Relaxed surfaces of Mg2SnSiAs4 (I-4)

Miller indices refer to the conventional cell with roughly a = 6.0 Å, c = 11.5 Å. A slab's termination, or an adsorbate's site, needn't be the most stable one. Unless it was free, the lattice is the bulk crystal's, which may come from another functional.

A (110) slab (12 As, 6 Mg, 3 Si and 3 Sn atoms), relaxed in r2SCAN+rVV10 with the first 8 atoms held:
24
Lattice="7.0544 0 0 -1.9869 6.7688 0 0 0 25.0608" pbc="T T F"
Mg 3.527 0 11.397
As 5.945 1.033 11.407
Si -0.993 3.384 11.397
As 1.23 4.158 11.388
As 5.013 4.181 13.349
Mg 0 0 13.511
Sn 2.534 3.384 13.511
As 2.468 0.781 13.673
As 1.558 4.342 6.818
As 5.869 0.588 7.03
Mg -0.706 3.192 7.538
Si 1.835 6.397 7.651
As 2.506 0.875 9.095
Mg 2.473 3.507 9.154
Sn 0.035 0.004 9.272
As 4.964 4.178 9.485
As 1.411 4.428 15.62
Si 3.518 0.019 15.654
As 5.744 0.831 15.65
Mg 6.027 3.454 15.702
Sn -1.753 6.371 17.319
Mg 2.861 3.233 17.383
As 2.597 0.634 17.72
As 5.171 4.043 18.162

A (121) slab (16 As, 8 Mg, 4 Si and 4 Sn atoms), relaxed in r2SCAN+rVV10 with the first 13 atoms held:
32
Lattice="7.0544 0 0 0.5468 10.9982 0 0 0 24.3836" pbc="T T F"
As 4.575 0.952 10.217
Mg 6.061 5.562 10.412
As 3.643 4.605 10.801
Mg 5.067 9.499 11.063
As 2.6 8.716 11.214
Si 3.527 2.438 11.713
As 1.304 1.727 12.02
Sn 2.534 6.375 12.364
As 7.109 5.702 12.819
Mg 1.54 10.312 13.014
As 6.177 9.354 13.403
Mg 7.054 3.25 13.665
As 4.587 2.467 13.816
Sn 5.221 6.636 7.237
As 2.615 7.39 7.465
As 1.522 10.796 8.041
Mg 4.009 10.164 8.44
As 6.877 4.044 8.453
Mg 2.098 5.129 8.709
Si 1.449 8.686 9.089
As 6.185 8.097 9.237
Sn 7.076 1.718 9.668
Si 6.065 7.285 14.448
As 3.812 6.35 14.715
Sn 4.602 0.115 14.912
Mg 2.988 3.844 15.272
As 2.771 10.285 15.399
Mg 2.136 7.881 15.923
Si 0.75 0.793 16.209
As 0.701 3.03 16.297
As 6.734 7.915 16.719
As 6.556 10.448 17.062

A (305) slab (28 As, 14 Mg, 7 Si and 7 Sn atoms), relaxed in r2SCAN+rVV10 with the first 21 atoms held:
56
Lattice="5.9789 0 0 -2.9895 22.5928 0 0 0 24.4402" pbc="T T F"
Sn 2.989 10.447 10.523
As -1.374 12.495 10.48
As 4.377 8.248 10.737
Si 2.989 6.352 10.896
As 4.363 4.447 11.065
As 4.592 0.218 11.302
Mg 2.989 2.257 11.27
Mg 0 20.754 11.643
Sn 0 16.659 12.017
As 1.616 18.707 11.974
As 1.387 14.46 12.231
Si 0 12.564 12.391
As 1.374 10.66 12.56
As 1.602 6.43 12.797
Mg 0 8.469 12.764
Mg 0 4.374 13.138
Sn 0 0.279 13.511
As 1.616 2.327 13.469
As -1.602 20.672 13.726
Si 2.989 18.777 13.885
As -1.616 16.872 14.054
As 4.867 0.15 7.405
As 1.43 18.437 7.479
As 1.623 14.762 7.815
Mg 3.656 2.417 8.044
Sn 0.371 20.723 8.08
As 1.883 10.406 8.205
Si 0.454 16.541 8.436
Mg 0.508 12.5 8.667
Sn -0.208 4.372 8.792
As 1.773 6.178 8.845
Mg 0.448 8.426 9.025
As 1.363 2.214 9.273
Si 0.108 0.256 9.42
As -1.665 20.833 9.608
Mg 2.921 18.63 9.689
As -1.4 16.645 9.813
Mg 2.984 14.53 10.099
As -1.443 12.622 14.265
Mg 2.906 14.697 14.38
Mg 2.932 10.596 14.667
Sn 2.914 6.407 15.041
As 4.492 8.506 14.961
As 4.165 4.176 15.358
Si 2.753 2.253 15.484
Mg 0.428 20.719 15.467
Mg 0.458 16.802 15.706
As 4.686 0.694 15.834
Sn 0.415 12.655 16.049
As 2.038 18.834 16.002
Si 0.311 8.508 16.342
As 1.671 14.683 16.741
Mg 0.246 4.286 16.856
As 0.888 1.692 17.045
As 1.46 10.409 16.951
As 1.41 6.66 17.194

A (132) slab (24 As, 12 Mg, 6 Si and 6 Sn atoms), relaxed in r2SCAN+rVV10 with the first 22 atoms held:
48
Lattice="7.0544 0 0 3.0805 15.9612 0 0 0 25.4954" pbc="T T F"
Si 3.527 3.359 10.746
Sn 2.534 7.35 10.746
Mg 8.595 11.34 10.746
Mg 7.601 15.33 10.746
As 5.133 14.582 11.022
As 1.304 2.708 11.164
As 7.109 6.76 11.305
As 6.177 10.459 11.285
Mg 0.993 0.489 12.539
Mg 7.054 4.479 12.539
Si 6.061 8.47 12.539
Sn 5.067 12.46 12.539
As 4.587 3.731 12.815
As 3.837 7.818 12.957
As 2.588 11.87 13.098
As 8.711 15.569 13.078
Sn 4.521 1.609 14.332
Mg 3.527 5.599 14.332
Mg 2.534 9.589 14.332
Si 8.595 13.58 14.332
As 7.12 8.841 14.608
As 6.371 12.928 14.75
As 0.721 0.614 7.438
Mg 6.169 15.76 8.222
Si 2.953 14.738 8.492
As 8.024 13.713 8.74
Sn 6.932 2.723 8.883
As 4.727 13.312 8.966
As 2.266 9.386 9.133
Mg 5.946 5.468 9.346
As 3.386 5.269 9.352
Mg 4.413 10.619 9.422
As 4.561 1.662 9.53
As 1.145 4.715 14.716
As 2.032 1.118 15.097
Mg 4.714 14.641 15.843
Sn 7.132 6.646 15.978
Mg 5.843 10.63 15.954
Si 0.876 2.955 16.206
As 9.399 13.784 16.547
As 5.879 1.836 16.608
As 4.772 5.901 16.713
As 3.54 9.738 16.927
Sn 8.505 11.402 17.149
Si 3.26 7.471 17.27
Mg 4.116 3.51 17.449
As 1.681 3.892 18.308
As 1.411 6.394 18.277
